Relaxed structures: amorphous SiO2/HfO2 with an oxide layer of 50% Li and 50% Zr

Each slab has the added oxide between SiO2 below and HfO2 above. Learned potentials melted, quenched and relaxed it. DFT then relaxed only its middle, for up to 12 steps.

A slab (Hf24Li4O106Si24Zr4), relaxed in r2SCAN:
162
Lattice="10.5 0 0 0 10.5 0 0 0 28" pbc="T T F"
O 9.89 1.242 5.028
O 2.17 0.05 5.068
O 4.675 0.869 5.093
O 7.197 1.579 5.271
O 4.207 8.718 5.43
O 5.341 3.475 5.549
Si 0.76 0.581 5.721
Si 3.661 10.243 5.698
Si 5.706 1.906 5.813
O 4.379 6.017 5.807
O 2.787 3.875 5.91
Si 8.631 1.666 6.021
Si 4.265 4.461 6.262
Si 4.683 7.5 6.42
O 0.191 9.733 6.427
O 1.183 1.843 6.646
O 8.65 3.185 6.61
O 0.354 4.46 6.578
O 6.298 7.531 6.682
Si 1.56 3.396 6.857
O 8.454 5.859 6.985
Si 9.352 4.511 7.214
O 8.646 0.603 7.263
O 3.704 10.429 7.323
O 5.608 1.663 7.43
Si 7.62 7.162 7.569
O 8.622 8.437 7.566
Si 9.533 9.768 7.57
O 3.813 7.754 7.776
O 4.452 4.374 7.887
Si 4.726 0.668 8.353
O 2.054 3.38 8.403
Li 1.794 1.401 8.66
O 9.582 4.357 8.81
O 6.953 6.568 8.928
O 10.329 9.933 8.921
Si 3.325 4.349 9.05
O 5.716 10.181 9.188
Si 3.471 7.449 9.297
O 3.075 5.889 9.386
O 3.628 1.16 9.489
O 2.08 8.163 9.679
O 4.686 7.99 10.202
Si 9.832 5.072 10.284
O 0.563 6.14 10.26
O 1.284 0.82 10.403
O 3.781 3.714 10.391
Si 7.261 6.79 10.518
Si 5.781 9.188 10.513
Si 0.053 10.215 10.483
O 7.24 8.426 10.574
O 8.682 6.108 10.739
Si 1.182 7.507 10.878
Si 2.852 0.841 10.96
O 9.267 0.404 11.1
O 0.167 8.759 11.232
O 9.989 3.892 11.335
O 2.951 9.898 11.575
O 6.354 6.157 11.697
O 5.727 2.968 11.837
Si 4.154 3.304 11.917
O 5.559 9.84 11.946
O 3.243 1.943 12.043
O 2.031 7.197 12.204
O 7.986 2.198 12.412
Si 9.104 1.08 12.581
Si 0.062 3.485 12.839
O 0.011 1.828 12.896
O 1.517 4.118 12.874
O 4.031 4.405 13.035
O 4.401 7.128 13.025
Si 6.61 2.595 13.142
Li 8.954 8.539 13.116
Si 5.963 6.75 13.184
Zr 3.349 8.856 13.226
O 7.013 8.006 13.488
Hf 2.559 5.681 13.576
O 8.59 10.425 13.583
O 5.88 1.381 13.894
Zr 6.362 10.019 13.945
O 9.702 3.994 14.087
O 6.904 3.579 14.35
O 6.259 6.032 14.59
O 0.864 6.225 14.632
O 1.973 8.927 14.587
O 4.598 9.448 14.613
O 9.341 7.993 14.9
O 3.445 6.136 15.257
Li 9.046 10.027 15.447
Hf 7.601 7.416 15.677
Zr 10.323 4.842 15.798
Hf 0.67 8.005 15.786
O 7.11 9.533 15.828
Hf 6.59 4.456 16.029
O 8.312 5.544 16.137
Li 3.462 9.452 16.267
O 1.531 3.954 16.363
O 10.423 9.687 16.642
O 4.712 4.187 16.779
Hf 3.943 6.127 17.074
O 5.987 6.544 17.057
O 0.168 6.554 17.15
O 9.832 3.499 17.399
O 2.578 7.674 17.378
O 4.858 10.196 17.462
O 7.973 8.036 17.65
O 6.915 3.268 17.723
Hf 6.864 9.823 17.888
O 1.984 10.487 18.12
O 8.411 0.491 18.255
Hf 1.407 3.488 18.257
O 3.162 2.405 18.468
O 2.798 5.199 18.466
Hf 10.455 10.371 18.49
Hf 4.944 3.425 18.663
Hf 1.308 6.777 18.741
Zr 3.697 0.426 18.851
Hf 8.634 3.301 18.877
Hf 7.028 6.705 18.906
O 8.234 5.168 19.129
O 0.268 1.845 19.2
O 5.519 1.586 19.305
O 0.484 4.991 19.328
O 5.542 5.254 19.299
O 0.421 8.552 19.294
O 6.083 8.557 19.31
O 4.223 3.372 20.916
O 9.474 3.366 20.912
O 4.216 6.881 20.92
O 9.468 6.876 20.912
O 4.214 10.379 20.917
O 9.464 10.377 20.91
O 1.501 3.374 21.104
O 6.751 3.374 21.104
O 1.494 6.876 21.111
O 6.743 6.877 21.113
O 1.492 10.377 21.111
O 6.742 10.375 21.112
Hf 0.38 1.626 21.396
Hf 5.63 1.626 21.399
Hf 0.385 5.121 21.395
Hf 5.634 5.123 21.4
Hf 0.379 8.627 21.397
Hf 5.627 8.627 21.405
Hf 2.967 3.374 22.498
Hf 8.218 3.371 22.495
Hf 2.965 6.876 22.501
Hf 8.218 6.874 22.497
Hf 2.963 10.377 22.501
Hf 8.215 10.374 22.497
O 1.815 1.629 22.926
O 4.258 1.626 22.873
O 7.068 1.627 22.925
O 9.508 1.621 22.87
O 1.821 5.123 22.924
O 4.261 5.125 22.869
O 7.073 5.122 22.925
O 9.512 5.12 22.863
O 1.816 8.626 22.924
O 4.256 8.631 22.877
O 7.068 8.625 22.927
O 9.508 8.626 22.867

A slab (Hf24Li4O106Si24Zr4), relaxed in r2SCAN:
162
Lattice="10.5 0 0 0 10.5 0 0 0 28" pbc="T T F"
O 2.688 8.373 5.005
O 5.634 8.903 5.045
O 8.114 7.74 5.102
O 8.917 5.226 5.337
O 0.233 7.231 5.326
O 9.83 2.774 5.55
O 2.514 5.866 5.675
Si 4.132 8.754 5.707
O 1.936 1.716 5.825
O 7.098 3.295 5.754
Si 9.237 6.753 5.765
Si 7.04 8.724 5.849
Si 1.753 7.309 5.852
O 4.581 2.198 6.015
O 4.945 4.82 5.995
Si 8.638 3.799 6.05
O 7.721 10.191 6.068
O 3.812 10.216 6.315
O 10.269 0.332 6.421
Si 0.407 1.832 6.377
Si 5.612 3.394 6.419
Si 3.354 1.25 6.526
Si 3.883 5.871 6.57
O 4.424 7.41 6.595
Si 8.854 0.055 7.181
O 9.16 6.843 7.388
O 6.888 8.104 7.371
O 1.863 7.658 7.472
O 8.757 3.938 7.677
O 0.353 2.418 7.915
O 8.46 1.379 8.031
O 5.71 3.415 8.023
O 3.043 1.366 8.095
O 3.432 5.638 8.125
Si 8.254 7.881 8.242
O 9.001 9.326 8.225
Li 5.249 8.222 8.37
Si 9.342 2.672 8.509
Si 2.546 6.866 8.75
O 3.651 7.906 9.418
Si 5.471 3.075 9.588
O 7.989 7.133 9.613
Si 3.054 1.548 9.704
O 6.141 1.585 9.802
O 3.874 2.95 9.944
O 1.443 6.656 9.9
O 5.71 9.168 10.009
O 9.203 2.72 10.067
O 1.587 1.316 10.3
O 3.972 0.415 10.409
O 6.114 4.303 10.418
Si 5.574 0.246 10.554
O 1.3 9.196 10.671
O 9.53 5.085 10.816
Si 4.577 8.151 10.801
Si 8.754 6.491 10.932
O 5.123 6.641 10.984
Si 0.965 7.681 11.143
O 9.848 7.586 11.328
Si 1.147 0.159 11.405
Si 9.327 3.576 11.444
Si 6.088 5.48 11.545
O 7.492 6.214 11.898
O 6.255 0.162 11.978
O 10.178 0.325 11.995
O 4.097 8.792 12.156
O 0.047 2.99 12.312
O 7.986 3.449 12.319
O 1.687 7.268 12.495
O 2.175 0.31 12.643
Li 1.312 4.091 12.997
O 5.592 4.864 12.955
Si 6.409 0.657 13.508
Zr 9.865 1.449 13.677
O 5.697 2.125 13.655
O 2.916 4.605 13.697
O 7.976 0.775 13.84
Zr 3.434 9.914 13.84
Si 4.414 4.981 14.122
O 0.392 5.313 14.129
Zr 7.275 3.533 14.252
Zr 2.017 6.53 14.351
O 5.437 10.267 14.468
O 4.195 6.515 14.562
O 9.257 3.162 14.692
O 3.203 1.129 15.049
O 2.393 8.66 14.966
O 0.491 0.977 15.216
O 5.126 4.047 15.243
O 7.75 5.04 15.493
Hf 4.841 2.031 15.727
O 6.934 2.222 15.848
Hf 9.994 4.774 15.777
Li 5.096 6.998 16.078
O 1.164 6.699 16.185
Hf 1.717 1.651 16.613
O 0.71 3.479 16.816
O 3.441 2.863 17.009
Hf 2.026 8.367 17.009
O 9.177 6.205 17.128
O 3.646 7.337 17.174
O 2.666 10.349 17.335
O 8.722 3.402 17.484
O 8.307 10.471 17.465
O 5.403 1.047 17.592
Hf 7.422 5.12 17.571
Hf 7.366 1.735 17.699
O 6.094 6.544 17.671
Li 7.255 8.844 18.061
O 6.162 3.558 18.275
O 0.394 8.595 18.254
O 0.539 1.364 18.357
Hf 10.205 3.255 18.8
Hf 4.259 3.431 18.804
O 5.571 8.969 18.771
Hf 9.704 10.24 18.845
Hf 4.134 10.359 18.806
Hf 9.934 6.751 18.893
Hf 4.603 7.172 18.884
O 0.485 5.09 19.049
O 3.638 5.229 19.271
O 3.091 8.624 19.348
O 3.381 1.699 19.423
O 8.622 1.666 19.389
O 8.33 5.38 19.374
O 8.61 8.567 19.381
O 4.471 3.423 20.993
O 9.722 3.415 20.996
O 4.477 6.915 20.993
O 9.726 6.918 20.993
O 4.476 10.413 20.996
O 9.725 10.415 20.995
O 1.946 3.416 21.191
O 7.196 3.417 21.19
O 1.952 6.918 21.185
O 7.201 6.918 21.192
O 1.949 10.417 21.191
O 7.199 10.416 21.187
Hf 3.062 1.667 21.48
Hf 8.313 1.667 21.479
Hf 3.065 5.168 21.477
Hf 8.313 5.167 21.479
Hf 3.068 8.668 21.479
Hf 8.318 8.667 21.48
Hf 0.476 3.415 22.579
Hf 5.725 3.417 22.577
Hf 0.483 6.917 22.575
Hf 5.73 6.917 22.579
Hf 0.48 10.414 22.579
Hf 5.733 10.415 22.577
O 4.436 1.672 22.948
O 9.686 5.17 22.95
O 1.626 1.666 23.006
O 6.876 1.665 23.002
O 9.685 1.667 22.952
O 1.627 5.167 23
O 4.433 5.17 22.954
O 6.875 5.165 23.004
O 1.633 8.665 23.002
O 4.441 8.666 22.953
O 6.882 8.668 23.005
O 9.692 8.668 22.953

A slab (Hf24Li4O106Si24Zr4), relaxed in r2SCAN:
162
Lattice="10.5 0 0 0 10.5 0 0 0 28" pbc="T T F"
O 8.064 9.692 5.085
O 6.904 7.275 5.327
O 8.141 2.042 5.527
O 1.685 6.778 5.596
O 9.667 7.594 5.601
O 1.143 9.414 5.59
O 4.306 6.373 5.723
Si 8.178 8.204 5.791
O 1.596 1.596 5.904
O 2.412 4.269 5.965
Si 8.206 0.493 6.08
Si 0.683 7.931 6.124
O 10.346 3.455 6.279
Si 2.838 5.842 6.25
Si 5.647 7.048 6.379
Si 0.858 0.258 6.472
Si 1.409 3.101 6.537
O 9.749 0.4 6.594
Si 8.802 3.103 6.603
O 8.108 4.556 6.778
O 5.395 8.51 7.108
O 6.993 0.261 7.175
O 7.948 8.412 7.411
O 6.148 6.028 7.527
O 2.857 6.079 7.844
O 0.767 7.976 7.755
Si 6.639 9.309 7.844
O 8.52 2.298 8
O 1.36 10.481 7.995
O 1.627 2.932 8.124
Si 7.375 5.182 8.095
Si 0.899 9.18 8.845
O 6.852 3.969 9.029
O 8.464 6 9.037
Si 7.645 2.609 9.312
Si 2.92 5.758 9.419
O 6.311 9.39 9.392
O 10.014 9.546 9.589
O 6.615 1.464 9.686
Si 1.921 3.028 9.725
O 3.076 4.195 9.793
O 2.052 8.9 9.951
O 3.923 6.88 10.077
O 1.625 6.346 10.304
Si 6.548 0.067 10.482
O 2.365 1.667 10.499
O 8.635 2.853 10.534
O 0.631 3.562 10.565
Si 8.494 6.308 10.637
Si 2.624 7.644 10.798
Si 9.324 9.358 11.035
O 6.977 6.083 11.111
O 9.059 7.749 11.133
O 7.973 10.227 11.16
Si 9.737 3.626 11.396
O 9.424 5.249 11.512
O 5.397 0.188 11.553
Si 2.677 1.449 12.114
Li 1.141 5.986 12.182
O 10.212 10.014 12.222
O 5.608 8.02 12.274
O 3.916 2.446 12.406
Si 6.163 6.527 12.438
O 2.63 7.718 12.367
O 2.901 10.394 12.598
O 9.598 2.951 12.839
O 5.065 5.39 12.789
O 1.452 1.975 13.037
Zr 4.854 9.658 13.142
Hf 10.168 1.081 13.423
Zr 5.091 3.487 13.529
O 7.22 6.577 13.698
O 6.571 2.157 13.843
Li 8.918 5.729 13.774
Li 3.47 6.712 13.776
O 1.062 5.225 13.927
O 6.622 9.987 14.212
Li 1.926 3.532 14.271
O 4.591 8.029 14.729
Zr 2.241 9.488 14.67
Si 7.037 0.974 14.841
O 1.855 7.55 14.832
O 0.644 0.109 14.881
O 3.973 0.144 14.876
O 8.691 0.952 14.945
O 3.873 3.815 14.946
Si 0.766 6.367 15.006
O 9.747 6.96 14.957
Zr 6.63 7.912 15.16
O 6.322 1.129 16.284
O 8.042 8.635 16.379
O 6.043 6.469 16.489
O 0.753 6 16.616
O 2.911 9.213 16.641
O 0.894 1.992 16.687
Hf 9.905 0.691 16.836
O 6.323 3.656 16.796
O 3.374 5.785 16.831
Hf 4.372 0.311 16.949
O 5.606 9.126 16.865
Hf 4.34 4.003 17.003
O 0.104 9.193 16.956
O 3.66 2.156 17.053
O 8.72 5.386 17.14
Hf 9.531 7.374 17.09
Hf 4.243 7.544 17.105
O 8.903 2.594 17.171
Si 9.201 4.019 17.897
O 8.195 0.357 18.084
Hf 6.988 2.19 18.135
Hf 1.939 2.085 18.343
Hf 6.842 5.665 18.301
Hf 1.803 5.762 18.335
Hf 7.033 9.215 18.313
Hf 1.576 9.213 18.358
O 2.919 0.292 18.519
O 2.707 3.976 18.455
O 8.053 7.444 18.558
O 2.803 7.553 18.569
O 0.351 0.543 18.744
O 5.641 0.559 18.691
O 0.128 4.13 18.658
O 5.324 4.28 18.842
O 0.28 7.401 18.765
O 5.467 7.413 18.774
O 7.964 3.942 18.967
O 1.393 2.261 20.416
O 6.649 2.258 20.424
O 1.398 5.757 20.415
O 6.649 5.751 20.42
O 1.393 9.255 20.415
O 6.643 9.261 20.422
O 4.119 2.257 20.609
O 9.369 2.261 20.62
O 4.121 5.757 20.617
O 9.37 5.761 20.612
O 4.117 9.26 20.617
O 9.363 9.258 20.607
Hf 5.234 0.51 20.907
Hf 10.479 0.507 20.895
Hf 5.235 4.007 20.903
Hf 10.484 4.012 20.901
Hf 5.231 7.509 20.903
Hf 10.483 7.511 20.897
Hf 2.646 2.257 21.999
Hf 7.897 2.258 22.01
Hf 2.645 5.756 22.003
Hf 7.899 5.758 22.005
Hf 2.642 9.257 22.002
Hf 7.897 9.257 22.004
O 1.346 0.507 22.368
O 3.788 0.512 22.428
O 6.599 0.512 22.383
O 9.041 0.503 22.423
O 1.348 4.013 22.378
O 3.79 4.003 22.422
O 6.6 4.007 22.381
O 9.043 4.013 22.428
O 1.35 7.509 22.372
O 3.791 7.507 22.428
O 6.602 7.507 22.374
O 9.044 7.51 22.425

A slab (Hf24Li4O106Si24Zr4), relaxed in r2SCAN:
162
Lattice="10.5 0 0 0 10.5 0 0 0 29" pbc="T T F"
O 3.106 8.949 5.471
O 0.48 10.253 5.5
O 5.95 8.423 5.622
O 4.925 0.256 5.951
Si 4.584 9.181 6.148
O 8.492 9.428 6.058
O 8.967 1.576 6.2
Si 1.683 9.349 6.194
O 7.892 6.78 6.297
Si 9.61 0.079 6.378
Si 7.364 8.308 6.466
O 0.907 7.991 6.587
O 6.48 2.259 6.714
O 8.209 4.13 6.89
O 10.202 5.732 7.009
Si 8.014 2.541 7.122
Si 5.309 1.259 7.155
Si 8.597 5.654 7.241
O 3.987 2.076 7.524
O 2.145 10.183 7.505
Si 0.682 6.831 7.665
O 4.511 8.769 7.742
O 10.131 0.107 7.935
O 2.105 6.207 8.037
O 7.072 8.589 8.049
O 5.833 0.377 8.418
Si 1.116 0.447 8.499
O 1.533 2.036 8.484
O 8.243 2.182 8.694
Si 3.064 2.583 8.722
Si 5.747 9.278 8.688
O 3.358 4.165 8.789
O 8.265 6.064 8.79
O 0.012 7.313 9.07
Si 2.675 5.5 9.357
Li 6.454 5.679 9.61
O 4.231 6.252 9.65
O 9.716 4.462 9.812
Si 9.488 6.175 9.906
Si 8.637 3.208 9.972
O 1.16 0.018 10.054
O 3.313 2.11 10.213
O 5.565 8.754 10.181
O 7.096 3.814 10.3
O 3.026 9.081 10.949
O 2.459 5.47 10.993
O 9.147 2.352 11.247
Si 4.09 5.909 11.248
O 9.126 6.75 11.289
Si 4.501 8.706 11.415
Si 1.828 10.078 11.488
Si 6.169 3.49 11.646
O 5.242 2.164 11.658
O 5.234 4.835 11.664
Si 3.611 2.053 11.789
O 7.369 0.675 11.974
O 4.413 7.222 12.108
Li 9.886 8.171 12.132
O 2.688 0.802 12.24
O 0.806 9.4 12.492
O 5.1 9.716 12.483
Si 8.258 1.92 12.56
O 7.254 3.221 12.809
O 3.338 3.292 12.796
Si 6.479 10.337 13.034
O 7.468 9.094 13.422
O 8.971 1.437 13.897
O 6 0.761 14.241
Si 3.325 3.831 14.343
O 9.557 4.622 14.261
O 1.802 4.363 14.41
Li 0.42 9.266 14.379
O 4.25 5.133 14.741
O 9.392 7.803 14.768
Si 7.95 8.563 14.861
Si 0.369 4.033 15.027
O 3.735 2.618 15.331
O 7.049 7.257 15.266
O 0.324 2.505 15.54
Zr 8.862 5.907 15.641
O 7.078 4.838 15.832
Zr 9.213 1.239 15.903
O 7.72 9.742 15.942
Zr 5.174 1.244 15.951
Zr 5.488 6.156 15.956
O 0.09 10.242 16.034
Li 1.906 1.068 16.113
O 3.797 10.335 16.121
O 7.241 2.014 16.345
O 0.2 5.041 16.323
O 5.096 7.713 17.274
Hf 7.225 3.633 17.557
O 5.194 2.646 17.69
O 9.206 2.855 17.666
O 8.698 5.412 17.745
O 9.028 8.132 17.727
O 1.962 8.18 17.701
O 5.636 0.026 17.83
O 5.398 5.17 17.775
O 1.952 0.174 17.919
O 8.99 0.269 17.936
O 2.005 2.873 17.878
Hf 3.662 9.345 17.909
Hf 0.267 9.376 18.026
Hf 7.412 9.449 18.031
O 2.124 5.357 18.053
Hf 0.355 4.133 18.191
Hf 3.675 3.982 18.358
Hf 5.47 6.644 19.348
Hf 8.876 6.715 19.322
O 7.073 7.918 19.308
Hf 5.485 1.391 19.407
Hf 1.963 1.466 19.426
O 7.203 2.615 19.371
Hf 1.989 6.869 19.361
Hf 9.015 1.594 19.453
O 0.215 7.869 19.527
O 3.787 7.866 19.508
O 3.78 0.065 19.719
O 0.247 2.654 19.686
O 0.214 0.096 19.804
O 7.264 0.101 19.828
O 3.745 2.594 19.777
O 0.112 5.361 19.766
O 3.846 5.308 19.884
O 7.184 5.452 19.873
O 1.974 1.251 21.491
O 5.475 1.251 21.494
O 8.975 1.252 21.494
O 1.976 6.503 21.5
O 5.475 6.499 21.497
O 8.979 6.503 21.497
O 1.978 3.975 21.689
O 5.477 3.972 21.691
O 8.978 3.975 21.694
O 1.978 9.224 21.692
O 5.478 9.222 21.689
O 8.977 9.224 21.691
Hf 0.228 5.09 21.982
Hf 3.728 5.089 21.98
Hf 7.228 5.087 21.979
Hf 0.226 10.338 21.975
Hf 3.729 10.336 21.974
Hf 7.229 10.338 21.978
Hf 1.977 2.5 23.077
Hf 5.477 2.5 23.08
Hf 8.977 2.5 23.08
Hf 1.976 7.753 23.085
Hf 5.477 7.751 23.081
Hf 8.977 7.752 23.082
O 0.227 1.205 23.447
O 3.727 1.205 23.445
O 7.228 1.204 23.452
O 0.23 3.646 23.504
O 3.727 3.646 23.505
O 7.226 3.646 23.506
O 0.226 6.457 23.456
O 3.729 6.455 23.453
O 7.228 6.455 23.45
O 0.227 8.899 23.504
O 3.728 8.897 23.505
O 7.226 8.897 23.505

A slab (Hf24Li4O106Si24Zr4), relaxed in r2SCAN:
162
Lattice="10.5 0 0 0 10.5 0 0 0 28" pbc="T T F"
O 5.563 3.87 5.054
O 8.309 4.967 5.068
O 2.836 3.386 5.288
O 0.028 6.51 5.327
O 0.514 9.245 5.443
O 0.252 3.848 5.551
O 1.137 1.319 5.745
Si 7.028 4.199 5.755
Si 9.777 5.136 5.79
O 6.629 0.207 5.948
Si 4.324 3.213 5.93
O 9.182 0.542 5.967
O 7.637 2.713 5.964
Si 1.472 2.885 6.024
O 4.456 1.588 6.059
O 4.326 9.26 6.107
Si 0.607 7.782 6.157
Si 0.201 0.11 6.278
Si 5.103 0.162 6.5
Si 7.81 1.194 6.463
O 2.194 7.564 6.476
Si 3.623 8.075 7.046
O 6.644 5.121 7.051
O 4.559 6.758 7.26
O 4.365 4.037 7.352
O 9.522 5.233 7.377
O 10.154 7.907 7.481
O 1.792 2.909 7.616
Si 5.218 5.362 7.819
O 0.399 10.289 7.9
O 5.194 0.178 8.108
O 7.838 1.337 8.065
O 3.38 8.829 8.472
Si 10.381 8.952 8.713
Si 9.4 4.645 8.882
Si 1.542 3.232 9.176
O 10.481 3.526 9.242
O 8.086 3.749 9.218
Si 4.452 9.801 9.248
Si 7.742 2.157 9.441
O 5.492 5.479 9.364
O 9.029 9.359 9.52
O 2.333 4.492 9.824
O 9.678 5.929 9.821
O 0.734 8.186 9.857
O 6.241 2.216 10.007
O 1.785 1.932 10.092
O 5.443 8.902 10.127
O 3.624 0.179 10.288
O 8.541 1.249 10.539
Si 0.029 6.938 10.74
Si 8.731 10.168 10.907
Si 3.043 1.508 10.993
Si 5.483 5.69 10.957
O 4.054 2.756 11.058
Li 2.288 8.315 11.167
Si 2.478 5.148 11.334
O 1.44 6.423 11.332
Si 5.632 2.802 11.385
O 3.927 5.917 11.363
O 6.453 6.911 11.385
Si 6.093 8.512 11.583
O 6.045 4.347 11.654
O 7.446 9.471 11.666
O 9.57 7.426 11.899
O 10.035 10.126 11.893
O 2.744 1.133 12.502
O 2.053 4.275 12.591
O 6.059 1.934 12.655
O 5.135 8.531 12.853
O 2.32 9.002 12.887
Si 10.093 10.376 13.505
Si 2.492 10.461 13.561
O 9.068 1.084 13.737
O 8.096 5.466 13.773
Hf 9.156 7.234 13.819
O 1.006 0.497 14.126
Zr 7.255 1.581 14.198
O 3.363 6.058 14.169
Li 6.449 6.314 14.29
Hf 3.615 7.978 14.277
O 9.903 9.044 14.36
Hf 1.89 4.801 14.6
O 0.189 3.403 14.727
O 0.016 6.036 14.684
O 3.571 10.305 14.722
O 7.521 7.757 14.893
O 6.568 0.103 15.1
Hf 9.102 4.503 15.12
O 2.695 3.104 15.385
O 7.496 3.216 15.36
Li 4.799 0.86 15.611
O 2.18 8.209 15.723
Hf 0.842 1.868 15.898
O 4.836 8.046 15.881
Li 0.285 8.686 16.286
Hf 6.772 8.905 16.349
O 2.012 5.261 16.715
O 1.85 0.204 16.825
O 9.607 1.618 16.759
O 5.155 2.453 16.849
O 8.488 5.121 16.912
O 5.125 5.026 17.024
Hf 3.351 9.153 17.038
O 8.501 9.578 17.062
O 5.127 10.198 17.114
Zr 3.401 3.636 17.31
Zr 6.77 3.772 17.283
O 1.424 2.732 17.625
O 6.803 7.429 17.936
O 10.469 7.387 17.877
Hf 8.708 0.584 18.307
O 3.385 7.506 18.278
O 7.195 2.16 18.355
Hf 1.608 6.231 18.399
Hf 5.351 1.079 18.536
Hf 5.156 6.383 18.511
Zr 8.843 6.381 18.498
Hf 1.848 1.062 18.66
O 3.595 2.229 18.794
O 0.019 0.043 19.025
O 3.381 5.011 18.991
O 6.876 5.022 18.999
O 10.424 5.144 19.037
O 3.369 10.188 18.975
O 6.899 10.273 19.071
O 1.682 0.968 20.646
O 5.187 0.966 20.645
O 8.685 0.97 20.647
O 1.691 6.219 20.66
O 5.19 6.218 20.66
O 8.693 6.223 20.666
O 5.189 3.691 20.848
O 1.691 8.939 20.843
O 5.189 8.937 20.844
O 1.686 3.692 20.851
O 8.689 3.695 20.854
O 8.69 8.941 20.852
Hf 3.439 4.807 21.14
Hf 6.939 4.809 21.145
Hf 10.439 4.809 21.147
Hf 3.44 10.055 21.126
Hf 6.938 10.055 21.13
Hf 10.441 10.057 21.128
Hf 1.685 2.217 22.234
Hf 5.187 2.217 22.233
Hf 8.686 2.217 22.235
Hf 1.692 7.472 22.241
Hf 5.19 7.471 22.242
Hf 8.692 7.474 22.248
O 3.437 0.924 22.598
O 6.936 0.922 22.602
O 10.434 0.922 22.603
O 3.442 6.175 22.614
O 6.94 6.176 22.62
O 10.447 6.176 22.623
O 3.437 3.364 22.663
O 6.936 3.364 22.667
O 10.436 3.363 22.669
O 3.44 8.62 22.662
O 6.938 8.618 22.663
O 10.444 8.62 22.662

A slab (Hf24Li4O106Si24Zr4), relaxed in r2SCAN:
162
Lattice="10.5 0 0 0 10.5 0 0 0 28" pbc="T T F"
O 8.124 0.929 5.099
O 7.974 6.078 5.243
O 9.106 3.44 5.299
O 7.489 8.835 5.316
O 5.513 0.102 5.412
O 0.269 1.223 5.371
Si 9.298 1.867 5.737
Si 7.098 10.354 5.761
O 2.879 0.58 5.911
O 4.642 2.486 6.004
Si 8.251 4.642 6.021
O 5.643 7.14 6.036
Si 7.268 7.373 5.996
O 6.774 4.021 6.221
O 1.047 9.253 6.176
Si 1.318 0.357 6.291
Si 4.408 0.924 6.295
O 4.247 4.987 6.258
O 2.831 7.26 6.355
Si 5.257 3.793 6.69
Si 4.265 6.544 6.678
Si 1.547 7.996 7.082
O 7.22 0.104 7.373
O 9.171 1.807 7.357
O 9.016 5.047 7.411
O 0.276 7.023 7.364
O 8.074 7.434 7.43
O 1.049 0.831 7.828
O 4.71 0.629 7.885
Si 9.333 6.546 7.985
O 5.75 8.758 8.189
O 5.366 3.629 8.303
O 4.401 6.579 8.3
Si 6.03 10.327 8.426
Si 10.263 1.562 8.509
O 2.059 8.61 8.489
O 2.837 3.448 8.862
O 0.21 3.017 9.024
Si 5.077 7.683 9.299
Si 4.332 3.681 9.567
O 9.491 6.845 9.556
O 9.847 0.668 9.787
Si 1.54 3.436 9.813
O 6.509 0.152 9.92
Si 2.353 8.688 10.02
O 3.925 8.463 10.176
O 4.598 2.25 10.407
O 6.025 7.201 10.537
O 1.974 10.188 10.456
O 1.155 4.782 10.617
O 4.294 4.841 10.607
Si 10.239 7.472 10.848
O 1.365 7.658 10.77
O 1.803 2.33 10.995
O 9.658 8.947 11.188
Si 9.703 0.051 11.267
Si 6.874 0.026 11.48
Si 1.87 0.843 11.532
O 8.324 0.664 11.828
Si 4.538 1.851 11.934
O 10.024 6.363 11.989
O 6.935 9.05 12.043
Si 0.536 5.078 12.088
Li 3.403 5.239 12.103
Si 6.121 7.634 12.149
O 0.438 0.538 12.307
O 3.307 0.762 12.329
O 5.768 0.865 12.318
O 4.682 8.059 12.838
O 10.27 3.907 12.902
O 4.377 3.047 12.996
O 1.707 5.412 13.149
O 6.945 6.658 13.126
Li 8.688 3.179 13.603
O 6.879 2.936 13.855
Zr 4.035 9.67 13.961
Si 5.394 3.473 14.214
O 5.205 5.056 14.476
O 2.326 0.091 14.617
O 8.992 1.347 14.647
Hf 0.489 4.628 14.79
O 5.672 10.271 14.815
Zr 0.443 0.74 14.963
O 3.022 8.208 14.99
Hf 7.269 6.142 15.088
Zr 7.08 1.236 15.194
O 8.943 4.618 15.17
O 0.015 9.358 15.418
O 1.015 2.869 15.545
Zr 3.926 6.452 15.526
O 5.127 2.637 15.572
O 2.192 5.303 15.645
O 8.486 7.519 15.649
O 5.748 7.206 15.912
Li 5.718 9.142 16.585
Hf 2.144 9.181 16.633
O 7.631 10.204 16.801
O 0.949 0.466 16.928
O 7.305 2.351 16.859
O 7.128 4.911 16.978
O 0.147 5.001 17.019
Hf 9.224 8.764 16.959
O 3.87 10.143 16.958
O 4.104 4.964 17.073
Hf 2.171 3.816 17.214
Hf 8.86 3.902 17.277
O 3.407 7.519 17.411
Hf 5.567 3.499 17.497
O 0.714 8.019 17.606
O 3.64 2.539 17.723
O 8.895 7.325 18.337
O 9.117 2.152 18.394
Hf 7.471 0.839 18.548
O 1.141 2.82 18.511
Hf 4.057 0.728 18.609
Hf 0.072 6.328 18.597
Hf 0.361 1.078 18.718
Hf 3.935 6.152 18.703
O 5.804 2.061 18.839
O 2.163 5.26 18.921
Li 7.506 6.061 18.855
O 9.204 10.145 18.993
O 9.129 4.842 19.059
O 5.554 4.957 19.11
O 5.73 10.079 19.071
O 2.189 10.366 19.106
O 0.402 0.863 20.749
O 3.902 0.869 20.745
O 7.402 0.87 20.747
O 3.903 6.121 20.75
O 0.406 6.112 20.752
O 7.402 6.122 20.753
O 0.404 3.587 20.943
O 3.903 3.595 20.946
O 7.406 3.596 20.941
O 0.403 8.836 20.934
O 3.904 8.843 20.948
O 7.402 8.843 20.946
Hf 2.153 4.708 21.235
Hf 5.654 4.712 21.231
Hf 9.157 4.71 21.234
Hf 2.152 9.957 21.227
Hf 5.652 9.96 21.233
Hf 9.154 9.959 21.228
Hf 0.402 2.119 22.334
Hf 3.902 2.122 22.331
Hf 7.403 2.126 22.33
Hf 0.403 7.374 22.332
Hf 3.902 7.372 22.336
Hf 7.402 7.375 22.337
O 2.152 0.827 22.699
O 5.65 0.832 22.702
O 9.152 0.829 22.701
O 2.156 6.079 22.706
O 5.651 6.081 22.705
O 9.153 6.081 22.705
O 2.151 3.269 22.763
O 5.655 3.272 22.755
O 9.153 3.271 22.76
O 2.148 8.521 22.758
O 5.653 8.523 22.764
O 9.157 8.524 22.757
